Relaxed structures: TiY on amorphous HfO2

The learned potential PET-MAD made the oxide and the electrode by melting and quenching. DFT then relaxed the atoms toward forces of 0.1 eV/Å.

A periodic stack of oxide and electrode (Hf42O84Ti24Y24), relaxed in r2SCAN:
174
Lattice="10.5 0 0 0 10.5 0 0 0 25.682" pbc="T T T"
Hf 4.997 0.301 0.127
O 8.439 2.788 0.072
Hf 3.65 5.748 0.179
O 10.088 9.966 0.195
O 6.933 9.756 0.584
Hf 6.586 6.85 0.769
O 0.85 2.189 1.101
O 10.453 7.657 1.117
O 5.325 5.605 1.528
O 4.401 9.517 1.488
O 3.065 4.365 1.615
O 0.194 4.649 1.595
O 3.089 6.99 1.835
O 1.668 9.949 1.8
O 8.605 0.646 2.037
O 5.657 1.262 1.981
O 8.204 6.342 2.061
Hf 10.164 9.482 2.252
Hf 10.133 6.298 2.516
Hf 1.606 3.385 2.565
O 6.164 7.871 2.595
Hf 6.601 9.872 2.622
Hf 3.159 8.841 2.882
O 8.434 8.783 3.145
Hf 4.04 5.592 3.218
O 2.626 1.791 3.45
Hf 4.626 1.748 3.616
O 0.535 7.92 3.564
O 4.792 3.716 3.776
O 10.355 0.205 3.921
Hf 8.745 1.56 3.858
O 2.117 4.926 3.945
O 0.077 2.956 3.974
Hf 7.535 7.119 3.972
O 4.846 10.129 3.968
O 7.722 3.232 4.276
O 3.76 7.382 4.26
O 7.234 0.408 4.389
O 6.005 5.852 4.445
O 9.21 5.898 4.415
O 2.212 9.76 4.603
Hf 1.318 1.099 5.028
Hf 9.311 4.087 5.405
Hf 0.82 8.451 5.506
O 5.22 1.888 5.642
Hf 5.957 4.014 5.585
O 6.726 8.217 5.56
O 9.552 1.779 5.89
Hf 4.936 7.189 5.93
Hf 5.816 10.369 5.947
Hf 2.091 4.646 5.986
O 4.086 5.203 5.978
O 2.276 2.599 6.076
O 1.513 6.796 6.281
O 9.461 8.763 6.282
O 7.761 4.229 6.609
O 0.214 4.512 6.734
O 4.544 9.024 6.707
O 0.943 10.354 6.71
Hf 9.357 0.182 7.081
O 7.369 10.414 7.293
Y 3.712 2.171 7.802
Y 7.728 8.039 7.765
Y 4.362 5.442 8.441
Y 0.762 6.084 8.434
Y 7.719 4.714 8.733
Y 4.46 8.934 8.996
Y 1.299 9.762 8.954
Y 6.847 1.002 9.402
Y 0.015 2.541 9.946
Ti 9.246 7.425 10.265
Ti 2.462 4.113 10.473
Ti 5.237 3.637 10.561
Ti 9.294 10.08 10.722
Ti 2.768 6.861 10.753
Ti 5.68 6.656 10.913
Y 3.222 1.097 10.985
Ti 0.253 5.564 11.526
Ti 6.967 8.948 11.454
Ti 0.896 8.533 11.754
Y 7.703 4.852 12.201
Ti 8.753 1.997 12.252
Ti 0.436 0.631 12.639
Ti 9.132 7.623 12.807
Y 4.003 8.783 12.769
Y 5.944 1.425 12.901
Y 4.082 4.979 13.014
Ti 0.601 3.431 13.073
Ti 8.432 10.231 13.735
Ti 6.804 7.673 13.925
Y 1.657 6.334 14.285
Y 3.03 1.955 14.431
Ti 7.867 2.411 14.997
Ti 10.33 1.553 15.085
Ti 6.119 4.38 15.127
Y 9.098 5.268 15.248
Y 0.301 9.084 15.343
Ti 4.936 6.811 15.503
Y 5.337 9.999 15.627
Ti 1.054 3.575 16.11
Ti 3.729 4.539 16.342
Ti 8.191 0.369 16.64
Ti 5.538 2.315 16.767
Y 7.679 7.99 17.167
Ti 9.338 2.589 17.458
Y 1.86 0.886 17.573
Y 0.872 6.277 17.645
Y 3.86 8.062 18.263
Y 6.281 5.045 18.362
O 7.938 10.176 18.643
O 6.044 2.657 18.767
Hf 6.084 0.535 19.167
O 9.918 1.918 19.234
Hf 3.958 2.944 19.189
O 7.326 7.177 19.248
Hf 0.798 3.525 19.504
O 2.611 4.517 19.524
O 0.11 5.438 19.5
O 5.261 9.211 19.53
Hf 9.744 10.377 19.486
O 2.18 1.942 19.594
O 4.849 6.583 19.575
O 1.335 10.017 19.883
O 7.835 4.547 20.117
Hf 8.928 6.264 20.187
O 4.466 1.176 20.464
O 4.998 4.208 20.514
O 9.704 8.371 20.482
Hf 6.062 7.813 20.777
O 6.975 1.398 20.877
Hf 3.519 5.753 20.905
Hf 1.265 8.224 21.006
Hf 2.728 0.546 21.085
Hf 6.657 3.375 21.247
O 9.648 0.298 21.536
O 0.423 3.281 21.567
O 6.847 9.457 21.754
O 1.871 6.507 21.878
O 7.752 7.111 21.889
O 2.852 9.181 21.931
O 9.871 5.849 21.968
O 4.646 7.168 22.165
O 2.981 4.32 22.392
Hf 8.809 8.924 22.466
O 2.364 1.496 22.728
Hf 9.783 2 22.654
Hf 6.479 0.668 22.806
O 6.958 4.678 22.837
O 7.817 2.358 22.918
O 5.302 2.483 22.897
Hf 1.008 4.918 22.877
O 0.307 8.549 22.875
Hf 8.542 5.899 23.505
O 9.631 3.926 23.635
Hf 3.428 2.903 23.731
Hf 3.737 8.264 23.682
O 8.215 10.457 23.726
O 4.962 9.938 23.907
O 8.796 7.807 24.229
O 10.49 1.557 24.471
Hf 6.678 3.551 24.507
O 2.449 6.799 24.548
O 1.728 3.825 24.585
O 0.006 5.901 24.565
O 2.129 9.306 24.742
Hf 0.477 7.875 24.814
O 6.446 1.467 24.941
O 4.721 4.149 24.906
O 4.997 7.25 25.143
O 7.421 5.392 25.244
O 3.335 1.403 25.389
Hf 10.36 3.571 25.518
Hf 8.367 0.723 25.641
Hf 1.48 0.487 25.671

A periodic stack of oxide and electrode (Hf42O84Ti24Y24), relaxed in r2SCAN:
174
Lattice="10.5 0 0 0 10.5 0 0 0 25.1139" pbc="T T T"
O 4.65 1.563 0.1
O 6.73 9.365 0.203
O 0.836 1.463 0.281
O 9.48 8.315 0.29
Hf 7.557 0.688 0.405
O 4.036 9.386 0.476
Hf 2.598 7.878 0.586
O 1.155 6.301 0.669
O 7.016 2.598 0.867
O 4.526 3.767 1.327
O 4.226 7.104 1.649
O 9.073 0.224 1.689
O 9.48 3.888 1.713
O 7.154 7.551 1.776
O 2.9 0.873 1.861
Hf 5.564 8.799 1.856
O 1.477 9.012 1.869
Hf 10.476 1.963 2.089
O 6.232 0.297 2.217
Hf 4.652 1.84 2.256
O 6.475 5.231 2.313
Hf 0.37 5.293 2.288
Hf 9.892 8.71 2.261
O 1.315 3.401 2.595
O 9.5 6.744 2.604
Hf 7.662 3.648 2.707
Hf 4.412 5.302 2.651
O 2.383 5.8 3.113
Hf 2.212 10.189 3.444
O 8.831 2.098 3.452
O 0.687 0.883 3.59
O 6.289 2.344 3.697
Hf 7.151 6.77 3.736
O 3.939 3.339 3.781
O 5.889 8.501 3.828
O 8.584 9.192 3.795
Hf 7.686 0.524 3.963
O 4.038 0.618 4.044
O 0.563 8.502 4.051
O 8.062 4.878 4.263
O 0.358 5.05 4.404
O 5.271 5.982 4.36
O 3.173 8.62 4.405
Hf 2.078 3.82 4.454
Hf 1.913 7.075 4.894
Hf 5.023 2.037 5.438
O 6.32 0.245 5.476
O 8.3 7.186 5.474
O 2.789 5.329 5.594
Hf 9.719 8.894 5.639
Hf 4.678 9.401 5.614
O 8.904 0.389 5.74
Hf 9.364 5.288 5.772
O 1.736 2.541 5.89
O 0.31 6.973 6.132
O 0.902 10.095 6.102
Hf 4.683 5.71 6.35
Hf 0.067 1.523 6.475
O 5.384 7.69 6.517
O 9.6 3.414 6.58
O 4.53 3.597 6.589
O 4.039 0.75 6.651
O 6.662 5.26 6.786
Y 7.406 0.49 7.585
Y 7.362 7.136 7.661
Ti 1.85 9.651 7.744
Y 2.78 2.951 7.966
Y 1.023 6.732 8.239
Ti 4.224 7.997 8.216
Y 6.134 3.792 8.329
Ti 4.151 0.221 8.554
Y 9.581 3.76 8.841
Ti 3.502 5.536 9.741
Y 9.261 9.075 9.708
Y 0.935 1.009 9.851
Ti 5.955 9.503 10.214
Ti 5.886 1.52 10.473
Y 5.924 6.711 10.695
Y 2.781 8.522 10.661
Ti 4.385 3.375 10.843
Ti 7.129 4.13 11.39
Y 8.573 1.344 11.668
Y 1.385 3.894 11.719
Y 9.678 6.281 11.719
Y 3.32 0.768 12.325
Ti 7.521 7.992 12.9
Ti 6.204 10.401 13.121
Ti 5.917 2.584 13.215
Y 4.124 5.253 13.186
Y 0.077 9.725 13.239
Ti 9.111 3.826 13.35
Ti 1.98 7.387 13.453
Ti 4.647 8.276 13.544
Ti 7.102 5.347 13.905
Ti 0.118 2.295 14.188
Ti 0.918 5.196 14.582
Ti 7.897 1.765 14.842
Ti 9.081 6.992 14.864
Ti 8.183 9.63 14.965
Y 2.968 2.542 15.1
Ti 2.659 9.535 15.092
Ti 6.512 7.521 15.429
Ti 3.377 6.884 15.636
Ti 0.823 7.883 15.862
Y 5.571 0.056 16.201
Y 9.063 4.084 16.55
Y 0.215 0.734 16.863
Y 5.638 4.052 16.986
Y 1.69 5.208 17.655
Y 8.481 8.687 17.896
O 9.601 2.402 18.008
O 6.535 10.292 18.27
Y 2.419 8.87 18.462
O 4.885 2.647 18.604
Hf 7.903 1.353 18.668
O 4.491 8.054 18.762
O 1.924 3.431 18.983
Hf 3.099 1.749 19.066
O 5.811 5.069 19.122
O 1.119 0.93 19.258
O 10.147 5.009 19.308
Hf 7.796 5.54 19.405
O 2.145 6.524 19.404
Hf 4.174 6.266 19.515
O 7.04 7.583 19.49
O 3.79 10.407 19.59
Hf 0.1 3.007 19.703
Hf 5.514 9.456 19.731
O 9.517 8.206 20.059
Hf 10.3 10.176 20.338
O 6.58 1.41 20.448
O 9.211 1.576 20.436
Hf 5.561 3.306 20.421
Hf 0.422 6.705 20.534
O 1.446 8.778 20.532
O 7.6 3.965 20.649
O 3.73 2.439 20.955
O 4.184 4.915 21.155
O 8.943 6.105 21.303
Hf 7.886 7.988 21.356
O 3.805 7.61 21.54
O 0.892 2.808 21.55
O 6.124 9.162 21.651
O 8.735 9.948 21.784
O 1.439 5.491 21.888
O 6.511 6.257 21.95
Hf 7.813 1.463 22.088
Hf 2.639 3.66 22.202
O 0.66 0.077 22.39
Hf 2.285 8.774 22.422
O 6.303 3.149 22.635
Hf 7.862 4.754 22.638
O 0.329 7.74 22.612
Hf 4.633 6.268 22.812
O 8.963 2.989 22.861
O 3.696 10.081 23.101
O 8.081 8.237 23.376
O 2.471 2.023 23.47
Hf 0.309 2.079 23.452
O 6.649 0.689 23.574
Hf 9.884 9.346 23.643
Hf 5.541 9.489 23.573
O 3.979 4.474 23.679
Hf 0.656 5.915 23.799
O 2.732 7.094 23.805
O 0.906 3.992 23.927
O 9.123 5.816 24.033
O 9.138 0.736 24.097
O 5.612 7.498 24.126
O 6.7 5.11 24.407
O 1.559 9.326 24.413
Hf 5.476 3.417 24.602
Hf 2.781 0.621 24.882
Hf 7.624 7.065 24.917

A periodic stack of oxide and electrode (Hf42O84Ti24Y24), relaxed in r2SCAN:
174
Lattice="10.5 0 0 0 10.5 0 0 0 24.9049" pbc="T T T"
O 6.526 0.61 0.155
Hf 0.824 4.258 0.158
O 10.004 5.89 0.24
O 1.316 0.831 0.307
Hf 0.461 7.73 0.758
Hf 6.133 9.171 0.764
O 1.961 6.001 0.916
O 4.553 5.721 1.128
O 2.592 3.522 1.19
O 7.514 5.083 1.15
O 8.265 2.08 1.336
O 7.506 7.707 1.345
O 4.773 2.462 1.373
Hf 10.169 1.082 1.52
O 9.973 9.582 1.492
O 4.17 10.326 1.522
O 2.102 8.827 1.586
O 10.295 3.49 1.686
Hf 6.297 1.384 2.122
Hf 6.184 6.201 2.316
O 7.133 10.055 2.417
O 5.275 8.056 2.451
Hf 3.15 1.699 2.563
Hf 3.106 5.078 2.607
O 10.118 7.254 2.59
Hf 8.571 3.923 2.7
O 1.061 1.441 2.894
Hf 3.622 8.934 3.141
Hf 8.835 9.036 3.146
O 6.999 2.791 3.393
O 2.827 7.1 3.477
O 4.905 1.101 3.571
O 4.926 5.246 3.606
O 7.588 5.526 3.714
O 9.191 0.551 3.818
O 3.212 3.254 3.756
O 1.424 5.03 3.869
O 2.73 0.145 4.028
Hf 0.844 7.003 4.227
O 0.162 9.012 4.329
O 9.182 3.345 4.548
Hf 0.781 0.38 4.701
O 7.878 8.211 4.693
Hf 7.764 1.642 4.99
O 4.236 8.961 5.257
O 6.585 0.136 5.387
Hf 1.975 3.703 5.394
Hf 5.631 4.444 5.447
Hf 8.12 6.457 5.542
Hf 4.429 0.828 5.616
O 10.072 6.105 5.562
O 5.868 2.483 5.834
O 0.653 2.141 5.851
O 1.838 7.606 5.901
O 3.557 4.961 5.95
O 5.939 6.548 5.975
Hf 3.874 7.001 6.097
O 3.221 2.375 6.393
O 7.561 4.562 6.362
Hf 9.574 3.678 6.647
Y 6.32 8.953 6.668
O 8.454 1.875 6.855
Ti 2.599 9.292 6.931
O 1.073 4.455 7.179
Ti 1.891 1.263 7.492
Y 0.749 6.697 7.62
Y 6.437 2.379 8.051
Y 3.458 4.232 8.195
Y 6.561 5.781 8.23
Y 9.424 0.875 8.743
Ti 4.16 0.008 8.823
Ti 3.576 7.822 8.944
Ti 1.452 9.512 9.482
Y 0.239 3.932 9.623
Y 8.879 7.787 9.64
Ti 5.953 8.518 9.956
Ti 1.584 1.192 10.609
Y 7.405 4.407 11.063
Y 4.308 2.54 11.173
Ti 1.285 7.495 11.203
Y 4.609 6.145 11.347
Ti 3.739 9.29 11.289
Y 6.841 0.376 11.504
Ti 9.882 9.765 11.885
Ti 2.015 4.725 11.979
Ti 7.376 7.827 12.354
Y 9.584 2.482 12.47
Y 9.64 5.76 12.915
Ti 1.895 9.78 12.919
Ti 2.067 2.315 13.343
Ti 2.518 6.932 13.629
Ti 5.005 8.092 13.745
Ti 6.428 3.051 13.847
Ti 3.899 4.401 13.82
Ti 6.656 5.857 13.989
Y 4.599 0.544 14.359
Ti 0.08 0.709 14.445
Ti 7.842 0.742 14.44
Ti 1.282 4.576 14.609
Y 10.274 8.267 14.563
Ti 7.247 8.525 15.097
Y 9.004 3.331 15.807
Y 2.121 9.669 16.242
Y 5.243 4.923 16.533
Ti 5.071 8.393 16.628
Y 2.439 2.616 16.755
Y 2.172 6.443 16.831
Y 8.995 6.617 17.227
Y 9.215 10.082 17.151
Y 6.084 0.862 17.545
O 4.341 6.777 17.678
O 8.78 4.31 17.933
O 0.611 6.237 18.501
O 0.522 10.257 18.466
O 7.212 6.549 18.68
O 1.471 2.633 18.781
O 5.47 4.648 18.793
O 9.239 8.31 18.772
Hf 0.137 4.264 18.925
Hf 0.794 8.267 19.084
Hf 3.866 9.393 19.123
O 7.697 0.091 19.17
O 6.595 2.487 19.187
Hf 7.2 8.524 19.205
Hf 7.456 4.673 19.475
Hf 4.617 2.969 19.607
Hf 4.455 6.281 19.674
O 9.59 2.428 19.83
O 4.378 0.833 19.863
Hf 0.697 1.122 19.895
O 2.785 7.597 19.933
O 5.318 8.148 20.11
O 3.457 4.625 20.314
O 9.163 5.406 20.251
O 2.165 10.001 20.442
Hf 7.924 1.598 20.519
O 0.834 4.511 20.875
O 5.976 5.928 21.118
O 7.357 3.516 21.307
O 0.446 7.633 21.34
O 7.575 8.546 21.336
O 1.704 1.972 21.524
O 9.973 0.356 21.567
Hf 3.504 0.757 21.807
O 4.191 2.671 21.806
Hf 10.179 5.838 21.909
Hf 2.303 8.352 21.923
Hf 2.445 4.005 21.983
O 4.31 9.427 22.079
Hf 5.735 7.953 22.286
O 7.517 0.853 22.383
O 3.771 6.988 22.356
Hf 6.383 4.7 22.66
Hf 8.696 9.525 22.761
O 8.37 5.464 22.913
O 1.913 10.205 22.942
O 1.307 5.344 23.17
Hf 0.581 1.358 23.288
O 4.021 4.676 23.44
O 1.992 2.93 23.766
O 6.139 6.415 23.772
O 7.006 8.829 23.783
O 3.903 0.967 23.892
O 9.838 2.902 23.899
O 6.209 3.139 23.965
O 1.971 7.979 24.043
O 9.549 8.061 23.984
O 9.382 0.421 24.2
Hf 7.826 1.881 24.159
Hf 3.551 6.495 24.408
Hf 4.088 2.865 24.466
Hf 8.149 6.544 24.662
O 4.467 8.368 24.657
Hf 2.877 9.813 24.841

A periodic stack of oxide and electrode (Hf42O84Ti24Y24), relaxed in r2SCAN:
174
Lattice="10.5 0 0 0 10.5 0 0 0 24.7986" pbc="T T T"
O 9.864 0.578 0.031
Hf 10.401 6.946 0.015
O 9 8.618 0.116
O 10.185 4.909 0.274
Hf 3.216 7.679 0.3
O 5.12 0.793 0.442
O 1.465 1.923 0.407
Hf 3.496 2.181 0.591
Hf 7.132 7.584 0.741
O 8.738 3.04 0.846
O 7.529 0.274 0.879
O 3.894 5.866 1.135
O 2.942 9.597 1.086
O 1.476 6.934 1.269
O 5.137 8.089 1.351
Hf 6.997 2.16 1.494
O 8.936 6.743 1.517
O 6.546 5.66 1.582
O 5.142 3.226 1.657
O 0.625 9.832 1.842
O 2.604 3.486 1.99
Hf 8.89 4.791 1.979
Hf 9.124 9.948 1.976
Hf 5.212 10.082 2.126
O 3.612 1.208 2.494
Hf 2.192 5.353 2.496
O 7.263 8.793 2.529
O 8.989 1.17 2.863
O 7.629 3.477 2.989
O 0.108 4.516 2.959
Hf 5.049 6.027 3.024
Hf 2.145 10.344 3.038
O 6.36 0.926 3.143
Hf 3.941 3.114 3.564
O 3.109 6.851 3.61
O 3.983 9.522 3.621
O 1.355 1.448 4.07
O 7.8 5.932 4.095
O 9.171 9.35 4.101
O 5.38 4.401 4.333
Hf 7.457 7.946 4.401
O 2.361 4.324 4.45
Hf 8.15 0.769 4.62
Hf 0.441 3.239 4.554
O 5.491 7.446 4.606
O 1.665 9.31 4.834
Hf 7.29 4.079 4.863
Hf 3.613 8.147 5.112
O 9.123 2.6 5.17
O 4.046 1.871 5.295
O 6.768 9.765 5.495
O 6.814 2.069 5.628
O 10.434 4.969 5.63
Hf 10.431 8.89 5.937
Y 2.219 0.929 6.128
O 8.638 7.708 6.084
Hf 5.397 0.706 6.299
Hf 1.875 5.311 6.301
O 1.417 3.029 6.412
O 9.201 0.127 6.492
O 3.378 6.69 6.55
O 3.886 9.738 6.483
O 0.735 7.121 6.62
O 7.815 4.566 6.8
Hf 9.339 5.974 7.027
Y 8.377 2.223 7.402
Y 7.642 9.167 7.675
Y 4.452 6.79 8.512
Y 1.12 3.142 8.591
Ti 3.614 10.006 8.557
Y 4.379 2.808 8.893
Y 1.086 7.47 8.944
Y 0.113 0.029 8.997
Y 6.993 4.851 8.968
Ti 6.141 0.598 9.531
Ti 8.701 7.318 9.858
Ti 9.728 4.864 10.142
Ti 8.374 2.258 10.488
Ti 6.093 8.477 10.674
Ti 3.385 8.348 11.021
Ti 8.231 9.792 11.002
Y 2.518 5.101 11.153
Y 3.48 0.936 11.304
Y 0.624 2.234 11.736
Ti 7.632 5.83 11.718
Ti 6.128 3.37 11.784
Ti 5.06 6.356 12.065
Y 0.606 9.264 12.206
Ti 10.24 6.412 12.267
Ti 6.1 0.261 12.56
Ti 8.87 3.779 12.784
Ti 8.772 0.992 12.981
Ti 7.248 8.083 13.275
Ti 4.399 8.628 13.607
Ti 0.99 4.377 13.79
Ti 1.998 7.014 13.799
Y 3.932 3.389 13.877
Ti 6.495 5.178 14.008
Ti 6.818 2.379 14.351
Y 2.347 0.475 14.462
Ti 4.299 6.265 14.99
Ti 7.5 10.336 14.955
Y 9.243 5.774 15.161
Ti 5.183 0.113 15.364
Y 10.128 8.914 15.421
Y 9.912 2.138 15.546
Y 1.787 5.109 16.631
Y 2.739 8.417 16.776
Y 6.002 4.298 17.119
Y 6.559 8.071 17.249
Y 3.36 1.933 17.42
O 0.52 8.836 17.633
O 9.527 1.954 17.814
Hf 0.213 0.254 18.171
Y 7.396 1.251 18.347
O 4.327 8.373 18.343
O 5.424 2.409 18.38
Hf 9.71 3.891 18.448
O 2.054 6.529 18.48
O 7.69 3.919 18.576
O 8.431 7.832 18.65
O 6.026 6.012 18.696
Hf 10.408 7.106 18.715
Hf 4.037 6.373 19.046
O 6.459 9.737 19.093
O 3.571 0.732 19.429
O 9.093 10.402 19.376
Hf 1.974 4.076 19.615
O 9.345 5.575 19.831
O 0.943 0.801 19.977
Hf 4.536 9.472 20.063
Hf 4.508 2.648 20.177
Hf 7.308 5.237 20.153
O 0.043 3.314 20.29
Hf 7.885 8.919 20.3
O 3.818 4.783 20.378
O 0.23 7.992 20.461
O 7.904 1.825 20.598
O 4.378 7.418 20.773
O 6.076 3.766 20.964
Hf 9.743 1.102 21.102
O 1.569 5.69 21.122
O 7.233 7.079 21.093
O 2.696 9.29 21.243
O 2.67 2.844 21.301
Hf 2.426 0.796 21.486
O 5.961 9.298 21.545
O 4.596 0.981 21.593
Hf 10.175 4.942 21.759
O 8.869 9.864 21.881
O 8.233 4.563 21.976
Hf 1.51 7.684 21.963
Hf 7.241 2.784 22.328
Hf 2.955 4.726 22.495
Hf 5.718 7.392 22.487
O 0.741 0.645 22.596
O 10.229 6.683 22.799
O 9.161 2.187 22.86
O 4.773 5.583 22.869
O 0.878 3.9 23.002
O 6.792 0.941 23.108
Hf 5.067 10.399 23.295
O 2.4 6.421 23.48
O 4.207 8.467 23.497
O 3.098 0.67 23.632
Hf 8.281 10.264 23.781
O 1.209 8.55 23.874
O 6.667 8.919 23.923
O 6.739 6.354 23.999
O 3.734 3.648 24.067
O 6.587 3.299 24.258
Hf 10.341 2.837 24.432
Hf 1.307 10.436 24.575
Hf 5.436 4.832 24.727

A periodic stack of oxide and electrode (Hf42O84Ti24Y24), relaxed in r2SCAN:
174
Lattice="10.5 0 0 0 10.5 0 0 0 25.6845" pbc="T T T"
Hf 1.077 1.393 0.209
Hf 10.094 8.606 0.415
O 9.573 2.153 0.518
Hf 7.481 1.088 0.667
O 7.355 5.063 0.688
O 0.794 10.145 1.133
O 5.707 2.351 1.157
O 2.099 5.322 1.245
O 9.962 4.71 1.266
O 1.233 7.73 1.261
O 8.587 9.77 1.38
O 5.943 10.318 1.375
O 6.625 7.36 1.691
O 3.618 9.289 1.711
O 5.027 4.726 1.829
O 1.17 2.358 2.045
O 9.403 7.32 1.965
Hf 9.755 3.087 2.43
Hf 0.617 6.038 2.363
O 8.057 1.841 2.522
Hf 6.732 5.484 2.599
Hf 1.884 9.026 2.732
O 3.484 1.207 2.837
Hf 4.691 2.965 2.89
Hf 7.955 8.512 2.859
Hf 4.952 10.207 3.143
O 8.229 4.292 3.396
O 0.445 4.439 3.755
O 5.713 1.518 3.915
Hf 1.855 1.84 3.859
O 1.066 7.472 3.874
O 1.094 10.453 3.941
O 7.379 6.768 4.092
O 6.527 9.356 4.074
O 3.228 3.377 4.209
O 3.551 9.071 4.213
O 9.933 2.176 4.297
Hf 7.462 2.43 4.347
O 5.926 4.115 4.266
O 9.178 9.014 4.615
Hf 10.03 0.398 5.472
O 7.886 0.825 5.531
Hf 7.86 5.421 5.491
Hf 0.101 3.743 5.742
Hf 0.076 7.797 5.809
O 1.333 1.973 5.857
Hf 3.932 4.327 5.93
O 8.33 3.49 5.956
O 9.789 5.838 5.983
Hf 3.793 8.129 5.966
O 4.496 6.227 6.095
Hf 7.481 9.301 6.129
O 1.919 4.575 6.246
O 1.962 7.458 6.539
O 5.573 8.768 6.796
O 0.59 9.662 6.767
O 5.113 3.109 6.997
O 7.174 5.835 7.226
Y 8.1 1.833 7.634
Y 1.242 1.585 8.105
Y 2.028 5.516 8.225
Ti 1.904 8.746 8.189
Ti 9.552 9.5 8.186
Y 5.51 6.713 8.295
Y 9.004 6.343 8.381
Y 4.678 10.183 8.537
Ti 4.523 3.411 8.726
Ti 0.552 7.795 10.335
Ti 3.312 7.593 10.42
Y 9.387 3.348 10.515
Ti 9.986 0.355 10.58
Y 7.43 9.067 10.608
Ti 3.217 1.823 10.685
Ti 2.037 9.863 10.874
Y 6.284 1.729 11.094
Y 1.819 4.678 11.526
Y 5.232 4.993 11.564
Ti 4.527 9.841 11.734
Y 8.854 6.378 12.079
Ti 1.056 1.744 12.505
Ti 10.467 9.465 12.744
Ti 1.94 7.678 12.76
Ti 8.86 1.412 13.008
Ti 3.667 2.666 13.394
Ti 7.228 3.547 13.427
Ti 9.971 3.942 13.867
Y 5.18 7.409 13.925
Ti 8.037 9.336 13.902
Y 2.732 10.263 14.269
Y 5.86 0.754 14.559
Ti 7.718 5.515 14.743
Ti 9.931 7.628 14.674
Y 2.358 5.339 14.848
Ti 10.229 0.184 15.133
Ti 1.345 2.496 15.162
Ti 5.393 3.823 15.713
Y 8.269 2.474 15.964
Ti 7.539 7.52 16.175
Y 1.617 8.261 16.72
Y 9.887 5.503 16.976
Ti 5.868 5.698 17.137
Y 3.678 1.593 17.227
Y 5.273 8.766 17.452
Y 8.994 9.603 17.749
Y 0.144 2.161 18.217
Y 2.973 5.047 18.272
O 4.242 6.824 18.288
Hf 6.509 3.155 18.744
O 2.204 1.49 18.958
O 8.666 3.178 18.952
O 6.538 5.128 19.054
O 9.48 5.782 19.186
Hf 7.482 7.013 19.202
O 10.192 0.346 19.36
O 5.03 1.833 19.428
O 7.397 0.047 19.519
Hf 1.628 10.036 19.633
O 5.894 8.33 19.7
O 8.975 8.329 19.7
Hf 0.376 7.31 19.768
O 3.784 9.805 19.754
O 2.215 6.271 20.119
Hf 3.856 7.693 20.134
O 3.186 3.999 20.232
Hf 3.237 2.073 20.623
Hf 9.104 4.38 20.617
Hf 5.64 10.392 20.568
Hf 8.9 10.122 20.852
O 0.465 3.595 21.08
O 0.527 8.991 21.124
O 8.03 6.032 21.382
O 1.793 0.695 21.543
O 7.386 3.539 21.482
O 4.791 6.242 21.624
Hf 1.992 5.02 21.657
O 0.132 6.117 21.707
O 4.528 1.244 21.9
O 9.426 1.268 21.912
O 2.89 8.158 21.93
O 7.104 0.391 22.002
O 5.295 9.125 22.221
O 8.611 8.761 22.385
O 2.57 2.994 22.53
Hf 6.432 5.3 22.454
Hf 0.556 2.138 22.715
Hf 1.564 9.372 22.949
Hf 7.678 2.081 23.072
Hf 9.364 6.918 23.151
O 6.613 7.27 23.197
O 9.367 3.209 23.305
Hf 4.369 7.54 23.286
O 5.719 3.368 23.407
O 2.704 5.849 23.403
Hf 6.981 9.382 23.454
Hf 4.119 2.077 23.725
O 0.757 0.558 24.001
O 8.005 5.435 23.971
O 0.296 8.293 24.039
O 3.122 8.968 24.295
O 5.468 0.699 24.398
O 8.022 0.388 24.469
O 0.03 5.639 24.487
O 5.286 5.785 24.56
O 0.959 3.176 24.72
O 8.456 7.957 24.912
O 5.588 8.522 24.94
O 7.455 2.852 25.053
O 3.707 3.637 25.098
Hf 9.246 4.14 25.122
Hf 2.03 4.868 25.052
O 3.039 1.091 25.289
Hf 6.845 6.869 25.357
Hf 5.691 3.942 25.58
Hf 4.317 9.991 25.638
